Relaxed structures from a DFT study of Os on Mo's site at the 1/2⟨111⟩ edge dislocation in Mo (Im-3m)

They can include metastable forms and reference structures, such as a clean host or a free molecule. Learned potentials proposed many of the starting structures, and made any amorphous part.

The defect in the dipole's cell (Mo608Os), relaxed in PBEsol with the first 428 atoms held:
609
Lattice="39.4671 0 0 0.48 30.9928 -2.5555 0 0 7.6665" pbc="T T T"
Mo 0.737 15.525 -1.279
Mo 3.352 15.666 -1.283
Mo 16.553 15.688 -1.271
Mo 5.978 15.79 -1.285
Mo 13.926 15.808 -1.269
Mo 8.623 15.868 -1.281
Mo 11.278 15.875 -1.274
Mo 0.596 20.058 -1.292
Mo 3.249 20.169 -1.292
Mo 16.651 20.191 -1.264
Mo 5.921 20.255 -1.288
Mo 8.605 20.305 -1.281
Mo 11.294 20.31 -1.274
Mo 13.979 20.27 -1.267
Mo 39.84 24.508 -1.276
Mo 3.116 24.606 -1.279
Mo 16.776 24.633 -1.279
Mo 5.853 24.684 -1.278
Mo 8.585 24.732 -1.278
Mo 11.314 24.739 -1.277
Mo 14.043 24.704 -1.277
Mo 36.798 28.696 -1.271
Mo 39.632 28.833 -1.274
Mo 19.711 28.874 -1.284
Mo 2.982 28.958 -1.275
Mo 16.897 29.002 -1.282
Mo 5.782 29.067 -1.276
Mo 8.563 29.141 -1.276
Mo 14.105 29.103 -1.283
Mo 11.332 29.156 -1.281
Mo 7.921 9.15 -0.061
Mo 0.536 0.027 -0.001
Mo 17.433 0.123 -0.001
Mo 3.369 0.162 -0.002
Mo 6.193 0.287 -0.003
Mo 14.602 0.259 -0.001
Mo 8.998 0.365 -0.001
Mo 11.792 0.355 -0.001
Mo 26 4.092 0.002
Mo 28.751 4.053 -0.001
Mo 31.499 4.063 -0.003
Mo 34.255 4.121 -0.004
Mo 23.237 4.174 0.003
Mo 37.024 4.211 -0.005
Mo 0.342 4.321 -0.009
Mo 20.457 4.281 0.006
Mo 3.151 4.448 -0.015
Mo 17.654 4.41 0.012
Mo 6.005 4.602 -0.018
Mo 14.806 4.567 0.015
Mo 11.882 4.737 0
Mo 8.942 4.756 -0.001
Mo 26.061 8.509 -0.007
Mo 28.769 8.474 -0.003
Mo 31.477 8.481 0.001
Mo 34.185 8.527 0.005
Mo 23.36 8.578 -0.009
Mo 36.887 8.604 0.007
Mo 20.668 8.673 -0.008
Mo 39.581 8.703 0.005
Mo 2.783 8.817 0
Mo 17.996 8.785 -0.003
Mo 15.368 8.926 0.015
Mo 5.402 8.957 -0.021
Mo 10.372 9.237 0.008
Mo 36.768 13.08 0.011
Mo 20.845 13.179 -0.012
Mo 39.395 13.207 0.009
Mo 2.541 13.349 0.006
Mo 18.233 13.32 -0.008
Mo 5.145 13.5 0.004
Mo 15.631 13.474 -0.004
Mo 7.76 13.626 0.002
Mo 13.021 13.609 -0.001
Mo 10.391 13.67 0
Mo 39.271 17.75 -0.011
Mo 2.426 17.883 -0.013
Mo 5.066 17.995 -0.012
Mo 15.719 17.981 0.014
Mo 7.724 18.072 -0.007
Mo 10.396 18.096 0.002
Mo 13.065 18.064 0.01
Mo 39.064 22.264 -0.007
Mo 2.286 22.367 -0.008
Mo 15.813 22.448 0.007
Mo 4.986 22.452 -0.007
Mo 7.693 22.509 -0.004
Mo 10.401 22.529 0.001
Mo 13.109 22.507 0.004
Mo 38.8 26.642 0.008
Mo 2.124 26.756 0.004
Mo 4.898 26.854 0.002
Mo 7.657 26.924 0.001
Mo 10.407 26.95 0
Mo 13.156 26.926 -0.003
Mo 15.914 26.857 -0.004
Mo 35.763 30.797 -0.001
Mo 21.696 30.924 -0.001
Mo 38.594 30.931 -0.001
Mo 12.836 9.119 0.058
Mo 4.847 6.682 1.25
Mo 7.726 6.818 1.226
Mo 30.587 1.847 1.276
Mo 25.041 1.926 1.281
Mo 27.819 1.855 1.279
Mo 33.362 1.905 1.274
Mo 22.242 2.038 1.281
Mo 36.157 2.006 1.274
Mo 38.969 2.127 1.272
Mo 19.421 2.17 1.283
Mo 2.33 2.26 1.269
Mo 16.58 2.319 1.285
Mo 5.179 2.408 1.269
Mo 8.033 2.543 1.271
Mo 13.721 2.477 1.281
Mo 10.875 2.571 1.279
Mo 25.12 6.316 1.276
Mo 27.85 6.268 1.276
Mo 30.578 6.262 1.276
Mo 33.309 6.298 1.277
Mo 22.385 6.396 1.278
Mo 36.044 6.367 1.277
Mo 19.643 6.496 1.283
Mo 38.785 6.46 1.275
Mo 2.066 6.567 1.267
Mo 16.886 6.612 1.296
Mo 14.068 6.742 1.31
Mo 11.056 6.852 1.3
Mo 27.882 10.699 1.27
Mo 30.571 10.69 1.277
Mo 33.258 10.725 1.284
Mo 22.534 10.842 1.262
Mo 25.2 10.752 1.264
Mo 35.934 10.801 1.29
Mo 38.594 10.906 1.29
Mo 1.764 11.03 1.288
Mo 19.887 10.957 1.265
Mo 17.268 11.093 1.27
Mo 4.369 11.178 1.281
Mo 14.681 11.264 1.281
Mo 6.945 11.353 1.271
Mo 12.107 11.42 1.286
Mo 9.524 11.462 1.274
Mo 38.463 15.43 1.279
Mo 1.608 15.573 1.275
Mo 17.425 15.642 1.284
Mo 4.225 15.71 1.271
Mo 6.857 15.822 1.271
Mo 14.804 15.772 1.287
Mo 9.509 15.879 1.276
Mo 12.163 15.86 1.284
Mo 1.477 20.097 1.264
Mo 4.138 20.201 1.263
Mo 14.872 20.248 1.29
Mo 6.814 20.276 1.27
Mo 9.502 20.311 1.276
Mo 12.19 20.302 1.284
Mo 1.288 24.542 1.279
Mo 4.029 24.635 1.277
Mo 6.765 24.704 1.276
Mo 9.495 24.739 1.278
Mo 12.223 24.732 1.278
Mo 14.953 24.684 1.278
Mo 37.745 28.743 1.284
Mo 1.106 28.876 1.282
Mo 3.917 28.997 1.28
Mo 17.833 28.961 1.272
Mo 6.712 29.097 1.28
Mo 12.255 29.145 1.275
Mo 15.033 29.074 1.272
Mo 9.486 29.154 1.278
Mo 37.95 4.246 2.55
Mo 1.275 4.361 2.545
Mo 4.096 4.495 2.539
Mo 6.971 4.659 2.537
Mo 26.964 8.493 2.55
Mo 21.564 8.639 2.547
Mo 24.26 8.552 2.547
Mo 6.254 9.014 2.521
Mo 8.748 9.203 2.507
Mo 19.102 13.271 2.546
Mo 0.676 17.796 2.544
Mo 3.303 17.923 2.542
Mo 5.95 18.025 2.544
Mo 0.491 22.3 2.548
Mo 3.185 22.398 2.547
Mo 5.887 22.475 2.549
Mo 1.48 0.072 2.554
Mo 18.378 0.075 2.554
Mo 4.312 0.206 2.554
Mo 15.544 0.216 2.554
Mo 7.13 0.321 2.553
Mo 12.727 0.331 2.556
Mo 9.93 0.373 2.554
Mo 24.16 4.143 2.558
Mo 26.917 4.074 2.557
Mo 29.666 4.051 2.554
Mo 32.417 4.078 2.552
Mo 35.176 4.148 2.552
Mo 21.386 4.243 2.561
Mo 18.592 4.365 2.566
Mo 15.761 4.51 2.57
Mo 12.871 4.684 2.567
Mo 9.923 4.78 2.555
Mo 29.671 8.472 2.554
Mo 32.38 8.492 2.558
Mo 35.087 8.55 2.561
Mo 37.787 8.635 2.562
Mo 1.008 8.739 2.56
Mo 18.882 8.746 2.551
Mo 3.665 8.86 2.552
Mo 16.235 8.876 2.562
Mo 13.665 9.045 2.599
Mo 11.18 9.222 2.593
Mo 35.006 13.008 2.566
Mo 37.646 13.12 2.566
Mo 0.801 13.253 2.564
Mo 3.409 13.399 2.561
Mo 16.498 13.422 2.551
Mo 6.015 13.547 2.559
Mo 13.892 13.569 2.553
Mo 8.635 13.652 2.557
Mo 11.269 13.661 2.556
Mo 16.6 17.945 2.569
Mo 13.952 18.041 2.567
Mo 8.614 18.086 2.55
Mo 11.287 18.092 2.56
Mo 16.712 22.421 2.562
Mo 8.596 22.52 2.553
Mo 11.304 22.526 2.557
Mo 14.012 22.491 2.56
Mo 39.732 26.682 2.562
Mo 3.05 26.791 2.558
Mo 16.837 26.826 2.55
Mo 5.819 26.882 2.557
Mo 8.574 26.938 2.556
Mo 11.323 26.948 2.554
Mo 14.074 26.907 2.552
Mo 36.706 30.841 2.555
Mo 39.539 30.976 2.555
Mo 28.742 1.844 3.833
Mo 25.969 1.896 3.836
Mo 31.511 1.86 3.83
Mo 34.292 1.935 3.829
Mo 23.177 1.997 3.836
Mo 37.092 2.045 3.829
Mo 20.364 2.124 3.837
Mo 0.443 2.17 3.827
Mo 3.277 2.308 3.824
Mo 17.53 2.267 3.84
Mo 14.674 2.425 3.839
Mo 6.132 2.458 3.825
Mo 8.98 2.568 3.826
Mo 11.822 2.555 3.837
Mo 26.031 6.296 3.831
Mo 28.759 6.262 3.831
Mo 31.488 6.269 3.831
Mo 34.22 6.318 3.832
Mo 23.297 6.366 3.832
Mo 36.957 6.397 3.832
Mo 0.233 6.494 3.828
Mo 20.558 6.461 3.835
Mo 2.987 6.605 3.816
Mo 17.809 6.572 3.845
Mo 5.788 6.724 3.801
Mo 8.73 6.847 3.791
Mo 26.093 10.73 3.821
Mo 28.778 10.691 3.827
Mo 31.467 10.697 3.834
Mo 34.152 10.747 3.842
Mo 23.421 10.809 3.817
Mo 36.823 10.834 3.845
Mo 20.767 10.916 3.819
Mo 39.476 10.945 3.845
Mo 18.138 11.045 3.824
Mo 2.636 11.076 3.842
Mo 5.231 11.236 3.833
Mo 15.54 11.203 3.832
Mo 7.805 11.399 3.826
Mo 12.967 11.376 3.841
Mo 10.387 11.468 3.835
Mo 39.334 15.478 3.833
Mo 2.48 15.62 3.828
Mo 18.296 15.595 3.837
Mo 15.679 15.732 3.841
Mo 5.101 15.752 3.825
Mo 7.739 15.848 3.828
Mo 13.045 15.837 3.841
Mo 10.394 15.881 3.835
Mo 39.184 20.016 3.82
Mo 2.362 20.134 3.819
Mo 5.028 20.23 3.821
Mo 15.762 20.221 3.846
Mo 7.709 20.293 3.827
Mo 10.398 20.313 3.834
Mo 13.085 20.288 3.841
Mo 38.925 24.473 3.838
Mo 2.202 24.575 3.833
Mo 4.942 24.661 3.832
Mo 7.675 24.72 3.832
Mo 10.405 24.741 3.833
Mo 13.133 24.72 3.833
Mo 15.864 24.66 3.832
Mo 38.689 28.789 3.839
Mo 2.045 28.918 3.836
Mo 18.771 28.919 3.827
Mo 4.851 29.034 3.835
Mo 15.964 29.04 3.828
Mo 7.638 29.122 3.835
Mo 13.179 29.128 3.829
Mo 10.409 29.159 3.832
Mo 15.018 6.695 3.86
Mo 12.106 6.833 3.881
Mo 19.324 0.027 5.11
Mo 2.425 0.117 5.11
Mo 5.254 0.248 5.109
Mo 16.488 0.17 5.109
Mo 8.065 0.348 5.109
Mo 13.663 0.298 5.111
Mo 10.86 0.369 5.109
Mo 25.081 4.116 5.113
Mo 27.834 4.061 5.111
Mo 30.582 4.054 5.108
Mo 33.335 4.097 5.107
Mo 22.313 4.207 5.115
Mo 36.099 4.179 5.106
Mo 19.526 4.322 5.119
Mo 38.878 4.283 5.103
Mo 2.211 4.403 5.099
Mo 5.047 4.546 5.093
Mo 16.71 4.458 5.126
Mo 13.843 4.626 5.127
Mo 7.948 4.712 5.099
Mo 10.895 4.772 5.108
Mo 25.16 8.528 5.103
Mo 27.866 8.482 5.106
Mo 30.574 8.474 5.11
Mo 33.283 8.508 5.114
Mo 22.462 8.607 5.102
Mo 35.988 8.576 5.117
Mo 19.774 8.708 5.104
Mo 38.685 8.668 5.117
Mo 1.898 8.776 5.114
Mo 17.114 8.829 5.112
Mo 4.54 8.907 5.101
Mo 14.512 8.981 5.139
Mo 7.095 9.082 5.061
Mo 9.574 9.234 5.087
Mo 35.888 13.042 5.121
Mo 19.972 13.224 5.099
Mo 38.521 13.163 5.121
Mo 1.672 13.3 5.119
Mo 4.277 13.45 5.115
Mo 17.365 13.37 5.104
Mo 14.762 13.523 5.107
Mo 6.886 13.59 5.114
Mo 12.146 13.64 5.111
Mo 9.513 13.667 5.112
Mo 38.4 17.703 5.101
Mo 1.55 17.84 5.099
Mo 17.478 17.906 5.124
Mo 4.184 17.96 5.098
Mo 14.837 18.013 5.123
Mo 6.836 18.051 5.101
Mo 9.504 18.094 5.109
Mo 12.177 18.081 5.118
Mo 1.388 22.334 5.103
Mo 4.085 22.426 5.103
Mo 6.79 22.494 5.105
Mo 9.499 22.527 5.11
Mo 12.207 22.519 5.113
Mo 14.913 22.471 5.117
Mo 37.864 26.6 5.121
Mo 1.196 26.72 5.116
Mo 3.974 26.824 5.113
Mo 17.761 26.792 5.105
Mo 6.739 26.905 5.112
Mo 9.491 26.947 5.111
Mo 12.239 26.94 5.108
Mo 14.993 26.884 5.107
Mo 34.821 30.755 5.111
Mo 37.65 30.886 5.111
Mo 20.75 30.972 5.11
Mo 12.011 9.179 5.168
Mo 6.746 6.771 6.35
Mo 29.665 1.842 6.388
Mo 26.895 1.872 6.391
Mo 32.435 1.88 6.385
Mo 24.11 1.959 6.391
Mo 35.223 1.969 6.385
Mo 21.304 2.08 6.392
Mo 38.03 2.085 6.383
Mo 1.385 2.214 6.382
Mo 18.477 2.218 6.394
Mo 4.227 2.357 6.38
Mo 15.628 2.372 6.396
Mo 7.084 2.505 6.384
Mo 12.77 2.521 6.391
Mo 9.927 2.575 6.386
Mo 24.209 6.34 6.387
Mo 26.94 6.28 6.386
Mo 29.668 6.26 6.387
Mo 32.398 6.281 6.387
Mo 35.132 6.341 6.387
Mo 21.472 6.427 6.389
Mo 37.871 6.428 6.387
Mo 1.149 6.53 6.381
Mo 18.727 6.533 6.397
Mo 3.913 6.644 6.367
Mo 15.956 6.653 6.412
Mo 13.098 6.794 6.433
Mo 9.837 6.851 6.375
Mo 26.987 10.712 6.378
Mo 29.674 10.688 6.385
Mo 32.363 10.709 6.392
Mo 24.31 10.779 6.374
Mo 35.044 10.772 6.399
Mo 21.649 10.878 6.373
Mo 37.71 10.868 6.401
Mo 0.888 10.987 6.401
Mo 19.011 11 6.377
Mo 3.505 11.125 6.396
Mo 16.403 11.146 6.383
Mo 6.089 11.297 6.385
Mo 13.826 11.325 6.396
Mo 8.665 11.438 6.381
Mo 11.248 11.452 6.396
Mo 37.592 15.383 6.391
Mo 19.163 15.545 -1.277
Mo 29.664 19.549 -1.285
Mo 27.086 19.616 -1.29
Mo 32.242 19.63 -1.269
Mo 24.509 19.774 -1.29
Mo 34.822 19.784 -1.28
Mo 21.92 19.947 -1.274
Mo 37.428 19.93 -1.289
Mo 19.299 20.082 -1.267
Mo 28.111 24.127 -1.302
Mo 25.078 24.285 -1.316
Mo 22.271 24.427 -1.296
Mo 37.091 24.396 -1.265
Mo 19.516 24.542 -1.285
Mo 28.264 28.434 -1.278
Mo 31.104 28.441 -1.27
Mo 25.42 28.551 -1.284
Mo 33.955 28.558 -1.27
Mo 22.559 28.723 -1.285
Mo 31.401 24.168 -1.217
Mo 34.304 24.284 -1.247
Mo 26.363 21.917 -0.098
Mo 28.787 12.91 -0.007
Mo 31.46 12.919 0.003
Mo 26.12 12.956 -0.015
Mo 34.121 12.981 0.009
Mo 23.472 13.053 -0.017
Mo 28.795 17.345 -0.008
Mo 26.166 17.407 0.001
Mo 31.427 17.366 -0.007
Mo 34.047 17.471 -0.006
Mo 23.563 17.565 -0.001
Mo 36.656 17.611 -0.008
Mo 20.962 17.721 0.005
Mo 18.35 17.862 0.011
Mo 28.835 21.78 -0.003
Mo 33.79 22.006 0.031
Mo 23.817 22.112 -0.022
Mo 36.397 22.145 0.002
Mo 21.18 22.254 0
Mo 18.507 22.362 0.005
Mo 30.189 26.235 0.005
Mo 27.254 26.275 -0.002
Mo 33.132 26.366 0.02
Mo 24.341 26.467 -0.015
Mo 35.99 26.513 0.016
Mo 21.494 26.632 -0.014
Mo 18.691 26.757 -0.008
Mo 30.144 30.629 0.001
Mo 27.351 30.66 0.001
Mo 32.946 30.688 0.002
Mo 24.538 30.773 -0.001
Mo 31.276 21.827 0.073
Mo 26.053 24.223 1.234
Mo 27.91 15.133 1.27
Mo 30.563 15.129 1.275
Mo 25.266 15.221 1.264
Mo 33.213 15.189 1.282
Mo 35.843 15.299 1.281
Mo 22.643 15.351 1.269
Mo 20.033 15.496 1.275
Mo 27.942 19.564 1.264
Mo 30.521 19.563 1.286
Mo 25.37 19.712 1.259
Mo 33.102 19.671 1.286
Mo 35.687 19.835 1.272
Mo 22.789 19.896 1.277
Mo 20.177 20.04 1.286
Mo 38.303 19.974 1.265
Mo 17.536 20.158 1.291
Mo 29.245 24.145 1.295
Mo 32.397 24.205 1.324
Mo 35.242 24.321 1.305
Mo 23.203 24.384 1.252
Mo 38.01 24.434 1.286
Mo 20.433 24.505 1.267
Mo 17.69 24.606 1.275
Mo 29.21 28.422 1.282
Mo 26.371 28.5 1.273
Mo 32.054 28.474 1.283
Mo 34.907 28.605 1.286
Mo 23.515 28.664 1.272
Mo 20.661 28.826 1.27
Mo 27.008 12.936 2.543
Mo 24.352 13.015 2.539
Mo 21.717 13.133 2.54
Mo 29.68 17.326 2.547
Mo 37.525 17.658 2.547
Mo 27.18 21.838 2.461
Mo 24.68 22.057 2.519
Mo 22.064 22.211 2.549
Mo 25.313 26.393 2.545
Mo 22.436 26.582 2.539
Mo 19.622 26.719 2.546
Mo 29.679 12.905 2.553
Mo 32.349 12.934 2.561
Mo 27.046 17.382 2.551
Mo 32.304 17.393 2.551
Mo 24.434 17.517 2.559
Mo 34.918 17.515 2.55
Mo 21.831 17.671 2.557
Mo 19.223 17.817 2.564
Mo 29.62 21.761 2.615
Mo 32.098 21.887 2.621
Mo 34.647 22.055 2.573
Mo 37.28 22.185 2.555
Mo 19.401 22.329 2.559
Mo 28.236 26.229 2.561
Mo 31.185 26.27 2.565
Mo 34.093 26.419 2.575
Mo 36.932 26.558 2.569
Mo 28.283 30.639 2.557
Mo 31.076 30.639 2.557
Mo 25.479 30.729 2.555
Mo 33.885 30.722 2.557
Mo 22.649 30.869 2.555
Mo 28.794 15.125 3.826
Mo 31.449 15.14 3.835
Mo 26.144 15.186 3.821
Mo 34.091 15.221 3.838
Mo 23.515 15.304 3.821
Mo 36.717 15.342 3.836
Mo 20.902 15.447 3.828
Mo 28.806 19.529 3.817
Mo 31.384 19.588 3.848
Mo 26.231 19.665 3.822
Mo 33.961 19.729 3.835
Mo 23.652 19.84 3.828
Mo 36.557 19.884 3.825
Mo 21.05 19.994 3.839
Mo 18.419 20.121 3.845
Mo 27.052 24.132 3.806
Mo 24.134 24.342 3.801
Mo 21.351 24.468 3.818
Mo 18.603 24.575 3.829
Mo 30.157 28.424 3.84
Mo 27.32 28.458 3.831
Mo 33.004 28.513 3.84
Mo 24.469 28.606 3.827
Mo 35.857 28.653 3.841
Mo 21.609 28.775 3.826
Mo 30.412 24.161 3.861
Mo 33.362 24.248 3.87
Mo 36.17 24.359 3.853
Mo 27.897 12.919 5.102
Mo 30.57 12.91 5.111
Mo 25.235 12.984 5.095
Mo 33.236 12.954 5.118
Mo 22.592 13.09 5.095
Mo 30.553 17.343 5.106
Mo 27.92 17.356 5.107
Mo 33.177 17.428 5.106
Mo 25.303 17.467 5.11
Mo 22.697 17.617 5.111
Mo 35.787 17.563 5.105
Mo 20.095 17.771 5.118
Os 27.988 21.754 5.062
Mo 25.501 22.005 5.054
Mo 35.515 22.102 5.119
Mo 22.933 22.164 5.098
Mo 38.17 22.224 5.107
Mo 20.294 22.293 5.113
Mo 17.609 22.394 5.117
Mo 29.213 26.21 5.115
Mo 26.282 26.324 5.102
Mo 32.165 26.317 5.133
Mo 23.387 26.527 5.095
Mo 35.044 26.467 5.129
Mo 20.556 26.677 5.099
Mo 29.214 30.629 5.113
Mo 26.416 30.691 5.11
Mo 32.01 30.658 5.113
Mo 23.595 30.82 5.111
Mo 30.439 21.812 5.167
Mo 32.936 21.951 5.158
Mo 29.679 15.122 6.385
Mo 27.026 15.158 6.378
Mo 32.332 15.162 6.392
Mo 24.387 15.257 6.375
Mo 34.968 15.259 6.393
Mo 21.772 15.399 6.381
